Relaxed point defects in Cu2CdGeSe2S2 (C2)

Each is one defect in a periodic cell, named by the atoms that it adds and removes. Nearby atoms may have rearranged, and its site needn't be the most stable one. Unless it was free, the lattice is the bulk crystal's, which may come from another functional.

Cd in place of one S atom (Cd7Cu12Ge6S11Se12, charge +1, atomic moments summing to 0.7 μB), loosely relaxed in r2SCAN:
48
Lattice="3.4944 -8.4396 5.017 3.4944 8.4396 5.017 -5.103 0 10.0607" pbc="T T T"
Cd 1.032 1.562 2.056
Cu 1.111 -2.831 3.641
Cu 1.404 3.214 4.102
Se -0.577 -1.286 4.366
Cd 3.472 -0.072 5.064
Cd 3.432 5.61 5.123
Se 1.424 -4.104 5.712
Se 1.448 1.513 5.739
Cu -0.303 -0.079 6.416
S 4.032 -1.533 7.069
S -2.003 1.285 7.088
S 4.05 4.086 7.069
Ge 2.22 -8.319 7.513
Ge 2.199 -2.764 7.534
Ge 2.217 2.867 7.588
S 0.369 -1.528 8.036
S 0.388 4.109 8.077
Cu -1.397 2.826 8.616
Cu -1.361 -2.859 8.699
Cu 4.641 -0.083 8.707
Se 2.847 -4.114 9.408
Se -3.118 -1.324 9.396
Se 2.974 1.533 9.409
Cd 0.986 -0.082 10.045
Cd 0.856 -5.769 10.051
Cd 0.955 5.58 10.105
Se -0.999 1.61 10.699
Se -1.093 -4.117 10.756
Se 4.895 -1.319 10.755
Cu -2.258 -0.244 11.298
Cu 3.216 -2.902 11.485
Cu 3.227 2.74 11.494
S 1.494 -1.525 12.084
S 1.513 4.103 12.114
Ge -0.342 -8.377 12.589
Ge -0.327 -2.761 12.56
Ge -0.302 2.885 12.63
S -2.107 4.218 13.041
S -2.186 -1.544 13.093
S 3.785 1.242 13.076
Cu 2.042 -0.056 13.705
Se 0.423 -4.056 14.404
Se 0.363 1.519 14.457
Cd -1.674 -5.548 14.921
Se 2.428 -1.268 15.763
Cu 0.691 -2.786 16.439
Cu 0.697 2.756 16.523
S 1.281 1.242 18.105

Cd in place of one S atom (Cd7Cu12Ge6S11Se12, charge -1, atomic moments summing to 0.7 μB), loosely relaxed in r2SCAN:
48
Lattice="3.4944 -8.4396 5.017 3.4944 8.4396 5.017 -5.103 0 10.0607" pbc="T T T"
Cd 1.001 1.442 2.335
Ge -1.239 0.033 2.599
Cu 1.105 -2.806 3.661
Cu 1.446 3.442 3.999
Se -0.78 -1.542 4.422
Cd 3.417 -0.067 5.005
Se 1.271 1.406 5.2
Cd 3.464 5.648 5.183
Se 1.556 -4.118 5.677
Cu -0.379 -0.097 6.272
S 4.008 -1.44 7.056
S -2.003 1.293 7.059
S 4.084 4.115 7.072
Ge 2.213 2.764 7.412
Ge 2.177 -2.711 7.477
S 0.33 4.04 7.941
S 0.366 -1.44 7.978
Cu -1.472 2.854 8.6
Cu -1.365 -2.772 8.663
Cu 4.667 0.004 8.722
Se 2.832 -4.017 9.37
Se -3.121 -1.263 9.368
Se 3.021 1.614 9.423
Cd 0.924 -5.77 9.991
Cd 1.067 -0.018 9.991
Cd 0.742 5.352 10.059
Se -1.033 -4.088 10.682
Se -0.928 1.658 10.669
Se 4.908 -1.301 10.752
Cu -2.23 -0.163 11.248
Cu 3.195 -2.832 11.492
Cu 3.303 2.819 11.501
S 1.464 -1.464 12.049
S 1.531 4.106 12.133
Ge -0.368 -8.348 12.542
Ge -0.342 -2.728 12.508
Ge -0.303 2.908 12.638
S -2.22 -1.523 13.006
S -2.004 4.377 13.015
S 3.782 1.242 13.056
Cu 2.027 -0.018 13.687
Se 0.37 -4.002 14.357
Se 0.325 1.537 14.478
Cd -1.449 -5.792 15.191
Se 2.407 -1.247 15.722
Cu 0.628 -2.717 16.383
Cu 0.733 2.828 16.503
S 1.31 1.317 18.087

Cd in place of one S atom (Cd7Cu12Ge6S11Se12, charge -3, atomic moments summing to 0.7 μB), loosely relaxed in r2SCAN:
48
Lattice="3.4944 -8.4396 5.017 3.4944 8.4396 5.017 -5.103 0 10.0607" pbc="T T T"
Cd 0.918 1.209 2.436
Cu 0.891 -2.745 3.662
Cu 1.403 3.358 3.834
Se -0.999 -1.556 4.521
Cd 3.302 -0.113 4.955
Se 1.229 1.51 5.319
Cd 3.581 5.63 5.259
Se 1.598 -4.068 5.624
Cu -0.331 -0.127 6.299
S 4.035 -1.466 7.016
S -1.987 1.26 7.043
S 4.14 4.076 7.129
Ge 2.194 -2.719 7.475
Ge 2.266 2.697 7.459
S 0.406 -1.445 8.011
S 0.412 4.026 7.957
Cu -1.337 2.755 8.568
Cu -1.265 -2.869 8.684
Cu 4.717 -0.019 8.662
Se 2.846 -4.047 9.349
Se -3.042 -1.325 9.306
Se 3.075 1.538 9.497
Cd 0.858 -5.733 10.036
Cd 1.199 -0.156 10.125
Cd 0.546 5.3 10.13
Se 4.985 -1.318 10.72
Se -0.769 1.604 10.661
Se -0.986 -4.061 10.77
Cu -2.268 -0.056 11.107
Cu 3.325 -2.899 11.441
Cu 3.397 2.852 11.491
S 1.614 -1.59 12.106
S 1.554 4.074 12.128
Ge -0.363 -8.352 12.569
Ge 5.619 0.011 12.699
Ge -0.263 2.848 12.662
Ge -0.458 -2.569 12.776
S -2.933 -1.015 12.968
S 3.718 1.261 13.092
S -1.937 4.34 13.093
Cu 1.982 -0.048 13.689
Se 0.56 -4.16 14.426
Se 0.289 1.485 14.532
Cd -1.294 -5.759 15.408
Se 2.304 -1.227 15.777
Cu 0.624 -2.863 16.429
Cu 0.83 2.81 16.541
S 1.376 1.349 18.194

Cd in place of one Se atom (Cd7Cu12Ge6S12Se11, charge +2), loosely relaxed in r2SCAN:
48
Lattice="3.4944 -8.4396 5.017 3.4944 8.4396 5.017 -5.103 0 10.0607" pbc="T T T"
S 0.528 1.336 1.947
Cu 1.505 2.513 3.55
Cu 1.21 -2.758 3.561
Se -0.524 -1.246 4.334
Se 1.482 -3.998 5.654
Se 1.442 1.579 5.706
Cu -0.258 -0.036 6.406
S 4.056 -1.495 7.025
S 4.12 4.16 7.011
S -1.968 1.304 7.074
Ge 2.213 -8.359 7.524
Ge 2.286 2.948 7.516
Ge 2.227 -2.754 7.552
S 0.409 -1.469 8.012
S 0.388 4.118 8.019
Cu 4.659 0.047 8.53
Cu -1.356 -2.749 8.622
Cu -1.382 2.806 8.666
Se 2.972 1.595 9.332
Se -3.073 -1.223 9.385
Cd 3.238 -4.193 9.654
Cd 0.941 0.033 9.989
Cd 0.762 -5.812 10.106
Cd 0.947 5.621 10.069
Se 4.993 -1.215 10.63
Se -1.02 -4.017 10.68
Se -1.062 1.588 10.719
Cu -2.786 0.056 11.434
Cu 3.285 2.88 11.387
Cu 3.41 -2.564 11.802
S 1.503 -1.426 12.033
S 1.525 4.163 12.072
Ge -0.348 -8.361 12.565
Ge -0.303 -2.705 12.56
Ge -0.298 2.91 12.552
S -2.136 -1.457 13.014
S 3.885 1.364 12.981
S -2.17 4.156 13.053
Cu 2.161 0.028 13.665
Se 0.439 -4.04 14.383
Se 0.421 1.568 14.391
Cd -1.634 -5.573 15.016
Cd -1.594 -0.028 15.06
Cd -1.556 5.628 15.07
Se 2.423 -1.24 15.729
Cu 0.779 2.836 16.426
Cu 0.7 -2.795 16.452
S 1.34 1.348 18.051

Cd in place of one Se atom (Cd7Cu12Ge6S12Se11, charge -2), loosely relaxed in r2SCAN:
48
Lattice="3.4944 -8.4396 5.017 3.4944 8.4396 5.017 -5.103 0 10.0607" pbc="T T T"
S 0.661 1.504 2.049
Cu 1.063 -2.761 3.573
Cu 1.632 2.599 3.681
Se -0.536 -1.096 4.228
Cd 3.448 -5.62 5.037
Cd 3.51 5.56 5.045
Se 1.415 -4.041 5.579
Se 1.414 1.573 5.768
Cu -0.351 -0.054 6.399
S 4.023 -1.372 6.731
S 4.083 4.086 7.035
S -2.059 1.288 7.115
Ge 2.332 -2.802 7.472
Ge 2.25 2.889 7.602
S 0.382 -1.536 7.953
S 0.41 4.06 8.287
Cu 4.547 -0.148 8.569
Cu -1.404 -2.773 8.711
Cu -1.441 2.771 8.706
Se 3.003 1.524 9.418
Se -3.133 -1.237 9.459
Cd 3.249 -4.071 9.625
Cd 0.995 -0.12 9.926
Cd 1.156 -5.576 10.077
Cd 1.117 5.757 10.1
Se 4.629 -1.879 10.289
Se -1.068 -4.113 10.724
Se -0.967 1.518 10.717
Cu -2.779 0.117 11.472
Cu 3.283 2.817 11.492
Cu 3.216 -2.77 11.98
S 1.437 -1.441 12.108
S 1.543 4.193 12.081
Ge 5.617 0.149 12.206
Ge -0.389 -2.73 12.533
Ge -0.266 2.938 12.505
Ge -0.375 -8.375 12.607
S -2.241 -1.508 12.972
S -2.106 4.197 12.981
S 3.827 1.41 13.152
Cu 2.123 0.043 13.699
Se 0.374 -4.06 14.368
Se 0.373 1.615 14.389
Cd -1.702 0.081 14.884
Se 2.458 -1.255 15.746
Cu 0.664 -2.771 16.408
Cu 0.76 2.747 16.529
S 1.257 1.234 18.15

Cd in place of one Se atom (Cd7Cu12Ge6S12Se11, charge -4), loosely relaxed in r2SCAN:
48
Lattice="3.4944 -8.4396 5.017 3.4944 8.4396 5.017 -5.103 0 10.0607" pbc="T T T"
S 0.787 1.319 1.997
Cu 1.101 -2.793 3.529
Cu 1.507 2.342 3.787
Se -0.495 -1.122 4.202
Cd 3.297 5.648 4.965
Se 1.626 -4.028 5.524
Se 1.389 1.482 5.926
Cu -0.428 -0.142 6.395
S 3.965 -1.185 6.635
S 4.048 4.138 6.944
S -2.06 1.285 7.085
Ge 2.36 -2.661 7.417
Ge 2.25 2.938 7.626
S 0.421 -1.483 7.993
S 0.427 4.118 8.281
Cu 4.599 -0.109 8.52
Cu -1.31 -2.847 8.682
Cu -1.342 2.696 8.722
Cd 3.454 -3.96 9.382
Se -3.148 -1.365 9.376
Se 3.081 1.569 9.408
Cd 1.032 -0.042 9.97
Cd 1.325 -5.316 10.207
Cd 1.192 5.738 10.192
Se 4.484 -1.648 10.431
Se -0.893 1.519 10.749
Se -1.053 -4.106 10.76
Cu -2.642 -0.031 11.347
Cu 3.609 2.723 11.493
Cu 2.978 -3.043 11.752
S 1.928 4.162 11.978
S 1.462 -1.432 12.143
Ge 5.585 0.224 12.242
Ge -0.26 3.365 12.461
Ge -0.362 -8.394 12.579
Ge -0.356 -2.72 12.565
S -2.197 -1.509 12.996
S -2.853 4.305 13.182
S 3.919 1.502 13.345
Cu 2.166 0.086 13.735
Se 0.446 1.724 14.31
Se 0.49 -4.054 14.374
Cd -1.659 0.313 14.721
Cd -1.46 -5.651 15.159
Se 2.443 -1.32 15.766
Cu 0.495 -2.726 16.417
Cu 0.713 2.73 16.496
S 1.316 1.274 18.158

Cd in place of one Se atom (Cd7Cu12Ge6S12Se11, charge +1, atomic moments summing to 0.7 μB), loosely relaxed in r2SCAN:
48
Lattice="3.4944 -8.4396 5.017 3.4944 8.4396 5.017 -5.103 0 10.0607" pbc="T T T"
S 0.527 1.351 1.941
Cu 1.211 -2.769 3.56
Cu 1.489 2.522 3.567
Se -0.505 -1.226 4.319
Cd 3.451 -5.555 4.958
Se 1.475 -3.991 5.642
Se 1.476 1.556 5.714
Cu -0.267 -0.017 6.397
S 4.071 -1.455 6.975
S 4.111 4.152 7.002
S -1.986 1.295 7.094
Ge 2.208 -8.343 7.518
Ge 2.28 2.94 7.522
Ge 2.265 -2.755 7.571
S 0.393 -1.474 7.981
S 0.41 4.122 8.081
Cu 4.652 0.04 8.537
Cu -1.369 -2.757 8.626
Cu -1.387 2.818 8.66
Se 2.968 1.584 9.34
Se -3.091 -1.236 9.395
Cd 3.179 -4.21 9.692
Cd 0.932 0.003 9.954
Cd 0.867 -5.755 10.109
Cd 0.987 5.642 10.094
Se 4.973 -1.221 10.638
Se -1.028 -4.028 10.678
Se -1.055 1.583 10.712
Cu -2.789 0.065 11.427
Cu 3.294 2.866 11.386
Cu 3.408 -2.584 11.819
S 1.502 -1.429 12.026
S 1.529 4.149 12.08
Ge -0.309 -2.706 12.54
Ge -0.303 2.91 12.548
Ge -0.345 -8.36 12.575
S -2.143 -1.459 12.996
S 3.884 1.369 12.999
S -2.184 4.152 13.038
Cu 2.164 0.021 13.658
Se 0.427 -4.034 14.375
Se 0.429 1.573 14.388
Cd -1.585 -0.025 15.038
Cd -1.582 5.617 15.064
Se 2.439 -1.238 15.732
Cu 0.696 -2.793 16.445
Cu 0.777 2.826 16.435
S 1.339 1.342 18.064

Cd in place of one Se atom (Cd7Cu12Ge6S12Se11, charge -1, atomic moments summing to 0.7 μB), loosely relaxed in r2SCAN:
48
Lattice="3.4944 -8.4396 5.017 3.4944 8.4396 5.017 -5.103 0 10.0607" pbc="T T T"
S 0.635 1.487 2.013
Cu 1.104 -2.748 3.542
Cu 1.598 2.596 3.658
Se -0.542 -1.155 4.242
Cd 3.442 -5.605 5.002
Se 1.409 -4.035 5.559
Se 1.429 1.554 5.748
Cu -0.378 -0.029 6.362
S 3.995 -1.458 6.824
S 4.089 4.102 7.021
S -2.061 1.316 7.094
Ge 2.226 -2.829 7.497
Ge 2.259 2.891 7.573
S 0.342 -1.503 7.922
S 0.411 4.041 8.253
Cu 4.554 -0.138 8.578
Cu -1.404 -2.774 8.694
Cu -1.434 2.761 8.713
Se -3.122 -1.225 9.433
Se 2.991 1.526 9.389
Cd 3.32 -4.027 9.648
Cd 0.975 -0.101 9.913
Cd 1.11 -5.593 10.055
Cd 1.062 5.712 10.104
Se 4.712 -1.714 10.459
Se -1.045 -4.09 10.715
Se -0.985 1.52 10.725
Cu -2.793 0.105 11.46
Cu 3.286 2.824 11.456
Cu 3.22 -2.762 11.986
S 1.449 -1.435 12.084
S 1.535 4.17 12.089
Ge 5.653 0.14 12.305
Ge -0.367 -2.723 12.547
Ge -0.271 2.912 12.524
Ge -0.379 -8.363 12.589
S -2.204 -1.483 12.982
S -2.116 4.177 12.993
S 3.833 1.407 13.108
Cu 2.14 0.03 13.705
Se 0.39 -4.06 14.374
Se 0.384 1.587 14.399
Cd -1.661 0.026 14.967
Cd -1.578 5.575 15.085
Se 2.439 -1.259 15.749
Cu 0.662 -2.789 16.42
Cu 0.763 2.76 16.506
S 1.254 1.243 18.13

Cd in place of one Se atom (Cd7Cu12Ge6S12Se11, charge -3, atomic moments summing to 0.7 μB), loosely relaxed in r2SCAN:
48
Lattice="3.4944 -8.4396 5.017 3.4944 8.4396 5.017 -5.103 0 10.0607" pbc="T T T"
S 0.693 1.296 1.926
S 2.153 4.363 3.164
Cu 1.156 -2.812 3.555
Cu 1.412 2.362 3.698
Se -0.48 -1.194 4.29
Cd 3.395 5.595 4.952
Se 1.595 -4.027 5.582
Se 1.42 1.48 5.84
Cu -0.397 -0.058 6.418
S 3.969 -1.199 6.698
S 4.073 4.135 6.962
S -2.073 1.315 7.061
Ge 2.335 -2.644 7.474
Ge 2.263 2.918 7.57
S 0.385 -1.467 7.975
S 0.43 4.091 8.236
Cu 4.62 -0.069 8.535
Cu -1.314 -2.841 8.675
Cu -1.373 2.717 8.706
Se -3.123 -1.343 9.371
Se 3.045 1.568 9.38
Cd 3.398 -3.936 9.498
Cd 0.973 -0.017 9.947
Cd 1.285 -5.419 10.091
Cd 1.136 5.665 10.19
Se 4.688 -1.476 10.546
Se -1.036 -4.116 10.734
Se -0.93 1.561 10.751
Cu -2.653 0.007 11.362
Cu 3.521 2.742 11.46
Cu 3.192 -2.814 11.853
S 1.845 4.134 12.015
S 1.461 -1.419 12.094
Ge 5.668 0.103 12.4
Ge -0.334 -2.732 12.537
Ge -0.309 3.312 12.536
Ge -0.351 -8.398 12.57
S -2.179 -1.511 12.976
S 3.913 1.39 13.194
Cu 2.169 0.033 13.726
Se 0.48 1.674 14.318
Se 0.481 -4.035 14.379
Cd -1.601 0.239 14.763
Cd -1.512 -5.614 15.083
Se 2.442 -1.336 15.765
Cu 0.497 -2.727 16.421
Cu 0.726 2.738 16.467
S 1.328 1.282 18.125

Cd in place of one Se atom (Cd7Cu12Ge6S12Se11, charge -5, atomic moments summing to 0.8 μB), loosely relaxed in r2SCAN:
48
Lattice="3.4944 -8.4396 5.017 3.4944 8.4396 5.017 -5.103 0 10.0607" pbc="T T T"
S 0.721 1.27 1.934
Cu 1.122 -2.761 3.52
Cu 1.446 2.287 3.729
Se -0.553 -1.173 4.186
Cd 3.349 5.541 4.927
Se 1.595 -3.994 5.54
Se 1.38 1.472 5.887
Cu -0.401 -0.131 6.345
S 3.971 -1.18 6.65
S 4.262 4.212 6.877
S -2.043 1.261 7.102
Ge 2.36 -2.646 7.435
Ge 2.28 3.046 7.638
S 0.424 -1.453 7.988
S 0.243 4.132 8.329
Cu 4.604 -0.102 8.532
Cu -1.293 -2.829 8.66
Cu -1.452 2.679 8.762
Cd 3.475 -3.98 9.392
Se -3.143 -1.378 9.358
Se 3.114 1.532 9.49
Cd 1.035 0.003 9.962
Cd 1.378 -5.317 10.25
Cd 1.142 5.666 10.158
Se 4.558 -1.713 10.405
Se -0.974 -4.07 10.738
Se -0.917 1.526 10.777
Cu -2.659 -0.04 11.327
Cu 3.64 2.71 11.539
Cu 3.003 -2.974 11.765
S 1.938 4.15 11.984
S 1.457 -1.397 12.135
Ge 5.508 0.209 12.257
Ge -0.245 3.357 12.484
Ge -0.355 -8.406 12.573
Ge -0.357 -2.685 12.566
S -2.183 -1.462 13.009
S -2.865 4.242 13.133
S 3.919 1.527 13.428
Cu 2.178 0.078 13.743
Se 0.459 1.709 14.319
Se 0.403 -4.04 14.387
Cd -1.676 0.344 14.754
Cd -1.543 -5.654 15.143
Se 2.437 -1.333 15.77
Cu 0.49 -2.725 16.426
Cu 0.824 2.738 16.478
S 1.321 1.262 18.136

Cd in place of one Cu atom (Cd7Cu11Ge6S12Se12, charge +1), loosely relaxed in r2SCAN:
48
Lattice="3.4944 -8.4396 5.017 3.4944 8.4396 5.017 -5.103 0 10.0607" pbc="T T T"
S 0.406 1.46 2.054
Cu 1.113 -2.85 3.639
Cu 1.18 2.842 3.689
Se -0.537 -1.237 4.347
Cd 3.435 -5.583 4.948
Cd 3.402 5.553 5.025
Cd 3.524 0.015 5.125
Se 1.435 -4.06 5.713
Se 1.473 1.556 5.71
Cu -0.234 -0.025 6.418
S -1.988 1.298 7.029
S 4.064 4.127 7.024
S 4.077 -1.526 7.065
Ge 2.224 -2.736 7.538
Ge 2.225 2.907 7.533
Ge 2.15 -8.35 7.555
S 0.404 -1.483 8.032
S 0.403 4.15 8.027
Cu 4.669 -0.02 8.644
Cu -1.372 2.829 8.556
Cu -1.27 -2.875 8.655
Se -3.139 -1.395 9.223
Se 2.942 -4.056 9.394
Se 3.001 1.577 9.355
Cd 0.933 -5.641 10.044
Cd 1.055 -0.065 10.035
Cd 0.955 5.602 10.058
Se -1.082 -4.065 10.744
Se 4.963 -1.238 10.718
Se -0.891 1.658 10.651
Cu 3.273 -2.821 11.442
Cd -2.765 0.006 11.403
Cu 3.257 2.775 11.438
S 1.512 -1.51 12.078
S 1.537 4.128 12.071
Ge -0.355 -8.339 12.499
Ge -0.287 -2.768 12.577
Ge -0.298 2.93 12.597
S -2.18 4.104 13.039
S 3.829 1.318 13.067
S -2.124 -1.597 13.239
Cu 2.099 -0.023 13.671
Se 0.437 -4.102 14.409
Se 0.414 1.557 14.404
Se 2.408 -1.272 15.714
Cu 0.714 -2.842 16.466
Cu 0.709 2.789 16.468
S 1.313 1.305 18.073

Cd in place of one Ge atom (Cd7Cu12Ge5S12Se12, charge -2), relaxed in r2SCAN:
48
Lattice="3.4944 -8.4396 5.017 3.4944 8.4396 5.017 -5.103 0 10.0607" pbc="T T T"
S 0.807 1.399 2.004
Cu 1.241 2.852 3.65
Cu 1.197 -2.849 3.673
Se -0.461 -1.332 4.505
Cd 3.34 -0.031 4.981
Cd 3.461 5.662 5.032
Se 1.524 -4.151 5.711
Se 1.408 1.596 5.724
Cu -0.243 -0.041 6.501
S 4.012 -1.508 6.957
S 4.068 4.157 7.032
S -1.988 1.33 7.06
Cd 2.223 -8.322 7.527
Ge 2.22 -2.775 7.532
Ge 2.224 2.934 7.531
S 0.379 4.155 8.037
S 0.426 -1.509 8.112
Cu 4.666 -0.029 8.565
Cu -1.368 -2.81 8.673
Cu -1.355 2.807 8.668
Se 3.029 1.606 9.349
Se 2.91 -4.146 9.359
Se -3.071 -1.235 9.385
Cd 0.867 -5.725 9.988
Cd 0.983 5.662 10.035
Cd 1.101 -0.03 10.085
Se 4.904 -1.334 10.554
Se -1.08 -4.073 10.735
Se -0.933 1.551 10.704
Cu 3.248 -2.855 11.397
Cu -2.667 -0.008 11.44
Cu 3.194 2.849 11.433
S 1.524 -1.53 12.099
S 1.465 4.187 12.076
Ge -0.331 -8.345 12.562
Ge -0.329 -2.738 12.561
Ge -0.333 2.922 12.563
S -2.181 -1.531 13.027
S 3.639 1.39 13.066
S -2.132 4.184 13.055
Cu 2.006 -0.01 13.69
Se 0.417 -4.072 14.39
Se 0.272 1.549 14.421
Cd -1.532 -5.726 15.139
Se 2.408 -1.241 15.745
Cu 0.697 -2.818 16.452
Cu 0.69 2.799 16.455
S 1.323 1.327 18.068

Ge in place of one S atom (Cd6Cu12Ge7S11Se12, charge -2), loosely relaxed in r2SCAN:
48
Lattice="3.4944 -8.4396 5.017 3.4944 8.4396 5.017 -5.103 0 10.0607" pbc="T T T"
Ge 0.868 1.327 2.135
Cu 1.138 -2.798 3.613
Cu 1.173 3.033 3.65
Se -0.645 -1.333 4.355
Cd 3.373 -0.034 4.951
Cd 3.506 5.692 5.115
Cd 3.47 -5.781 5.212
Se 1.44 1.648 5.592
Se 1.444 -4.037 5.692
Cu -0.22 0.005 6.32
S 4.026 -1.474 6.993
S -1.987 1.318 7.024
S 4.051 4.116 7.049
Ge 2.328 -8.243 7.524
Ge 2.194 -2.708 7.51
Ge 2.213 2.842 7.549
S 0.391 -1.424 8.006
S 0.358 4.101 8.033
Cu -1.315 -2.832 8.591
Cu 4.699 -0.053 8.641
Cu -1.392 2.783 8.654
Se -3.037 -1.295 9.305
Se 2.896 -3.984 9.405
Se 3.037 1.555 9.421
Cd 0.943 -5.687 9.985
Cd 1.029 -0.025 10.062
Cd 0.889 5.554 10.059
Se -1.055 -4.081 10.689
Se 4.952 -1.251 10.748
Se -1.003 1.536 10.708
Cu -2.693 -0.152 11.361
Cu 3.267 -2.792 11.5
Cu 3.312 2.784 11.505
S 1.486 -1.5 12.093
S 1.509 4.09 12.063
Ge -0.343 -8.343 12.543
Ge -0.315 -2.794 12.584
Ge -0.356 2.908 12.563
S -2.153 -1.563 13.014
S 3.814 1.257 13.086
S -2.101 4.254 13.09
Cu 2.039 -0.013 13.698
Se 0.375 -4.13 14.414
Se 0.329 1.557 14.412
Se 2.395 -1.257 15.733
Cu 0.672 -2.826 16.433
Cu 0.711 2.813 16.461
S 1.32 1.313 18.048

Ge in place of one S atom (Cd6Cu12Ge7S11Se12, charge -1, atomic moments summing to 0.6 μB), loosely relaxed in r2SCAN:
48
Lattice="3.4944 -8.4396 5.017 3.4944 8.4396 5.017 -5.103 0 10.0607" pbc="T T T"
Ge 0.855 1.382 2.134
Cu 1.123 -2.776 3.598
Cu 1.307 3.017 3.785
Se -0.648 -1.321 4.356
Cd 3.421 -0.045 4.99
Cd 3.48 5.654 5.096
Cd 3.469 -5.778 5.156
Se 1.457 -4.036 5.662
Se 1.461 1.579 5.699
Cu -0.264 -0.026 6.353
S 4.03 -1.5 7.021
S -2.005 1.314 7.042
S 4.05 4.116 7.046
Ge 2.303 -8.272 7.513
Ge 2.185 -2.73 7.501
Ge 2.216 2.877 7.563
S 0.37 -1.464 8.017
S 0.366 4.115 8.025
Cu -1.387 -2.794 8.64
Cu 4.686 -0.051 8.649
Cu -1.406 2.82 8.627
Se 2.899 -4.073 9.36
Se -3.097 -1.24 9.374
Se 3.006 1.557 9.395
Cd 0.898 -5.717 9.996
Cd 1.017 -0.051 10.049
Cd 0.885 5.561 10.068
Se -1.077 -4.084 10.694
Se 4.95 -1.265 10.737
Se -0.974 1.59 10.682
Cu 3.267 -2.841 11.434
Cu -2.549 -0.064 11.396
Cu 3.294 2.816 11.46
S 1.505 -1.525 12.069
S 1.517 4.121 12.085
Ge -0.364 -8.338 12.549
Ge -0.319 -2.782 12.559
Ge -0.321 2.907 12.573
S -2.154 -1.543 13.037
S 3.822 1.274 13.034
S -2.088 4.241 13.056
Cu 2.071 -0.023 13.666
Se 0.364 -4.107 14.39
Se 0.35 1.54 14.404
Se 2.395 -1.25 15.733
Cu 0.676 -2.819 16.413
Cu 0.697 2.798 16.453
S 1.294 1.311 18.048

Ge in place of one Se atom (Cd6Cu12Ge7S12Se11, charge -2), loosely relaxed in r2SCAN:
48
Lattice="3.4944 -8.4396 5.017 3.4944 8.4396 5.017 -5.103 0 10.0607" pbc="T T T"
S 0.661 1.37 2.061
Cu 1.094 -2.786 3.617
Cu 1.344 2.837 3.59
Se -0.534 -1.154 4.287
Cd 3.376 5.572 5.003
Cd 3.478 -5.673 5.106
Se 1.501 -4.016 5.672
Se 1.436 1.601 5.73
Cu -0.29 0.007 6.389
S 4.019 -1.411 6.778
S 4.026 4.126 7.041
S -2.037 1.321 7.092
Ge 2.274 -2.698 7.54
Ge 2.221 2.867 7.597
S 0.376 -1.449 8.002
S 0.381 4.066 8.189
Cu 4.575 -0.145 8.575
Cu -1.331 -2.814 8.691
Cu -1.417 2.759 8.736
Ge 3.363 -3.972 9.295
Se -3.154 -1.307 9.385
Se 3.03 1.543 9.441
Cd 1.038 -0.107 10.039
Cd 1.062 5.693 10.066
Cd 1.247 -5.275 10.224
Se 4.473 -1.865 10.34
Se -0.974 1.48 10.741
Se -1.114 -4.076 10.775
Cu -2.808 -0.012 11.402
Cu 2.797 -3.268 11.522
Cu 3.385 2.787 11.527
S 1.612 4.161 12.049
S 1.482 -1.497 12.169
Ge 5.623 0.102 12.286
Ge -0.215 2.924 12.5
Ge -0.36 -8.353 12.582
Ge -0.399 -2.706 12.596
S -2.042 4.14 12.948
S -2.236 -1.481 13.03
S 4.006 1.516 13.273
Cu 2.244 0.114 13.686
Se 0.368 -4.082 14.405
Se 0.42 1.602 14.39
Cd -1.683 0.111 14.936
Se 2.458 -1.231 15.73
Cu 0.715 -2.769 16.418
Cu 0.679 2.759 16.537
S 1.264 1.252 18.148

Ge in place of one Se atom (Cd6Cu12Ge7S12Se11, charge -1, atomic moments summing to 0.7 μB), relaxed in r2SCAN:
48
Lattice="3.4944 -8.4396 5.017 3.4944 8.4396 5.017 -5.103 0 10.0607" pbc="T T T"
S 0.597 1.388 2.047
Cu 1.106 -2.801 3.618
Cu 1.33 2.795 3.633
Se -0.532 -1.183 4.299
Cd 3.467 -5.669 5.043
Cd 3.455 5.549 4.989
Se 1.484 -4.048 5.665
Se 1.427 1.577 5.732
Cu -0.317 -0.018 6.41
S 4.013 -1.403 6.804
S 4.054 4.112 7.039
S -2.04 1.321 7.073
Ge 2.293 -2.732 7.508
Ge 2.236 2.871 7.586
S 0.393 -1.5 7.986
S 0.39 4.053 8.19
Cu 4.593 -0.148 8.604
Cu -1.369 -2.79 8.699
Cu -1.439 2.777 8.703
Ge 3.364 -3.915 9.361
Se -3.136 -1.258 9.409
Se 3.024 1.543 9.426
Cd 1.015 -0.095 9.998
Cd 1.042 5.68 10.077
Cd 1.268 -5.31 10.185
Se 4.602 -1.79 10.42
Se -1.067 -4.081 10.749
Se -0.986 1.504 10.714
Cu -2.797 0.061 11.44
Cu 3.338 2.796 11.531
Cu 2.884 -3.168 11.596
S 1.465 -1.476 12.136
S 1.57 4.161 12.068
Ge 5.611 0.072 12.357
Ge -0.248 2.908 12.502
Ge -0.361 -8.362 12.565
Ge -0.398 -2.705 12.578
S -2.24 -1.485 13.016
S -2.09 4.137 12.952
S 3.975 1.48 13.234
Cu 2.221 0.095 13.676
Se 0.36 -4.07 14.394
Se 0.422 1.601 14.389
Cd -1.667 0.089 14.928
Se 2.443 -1.249 15.725
Cu 0.68 -2.775 16.422
Cu 0.729 2.778 16.529
S 1.27 1.245 18.126
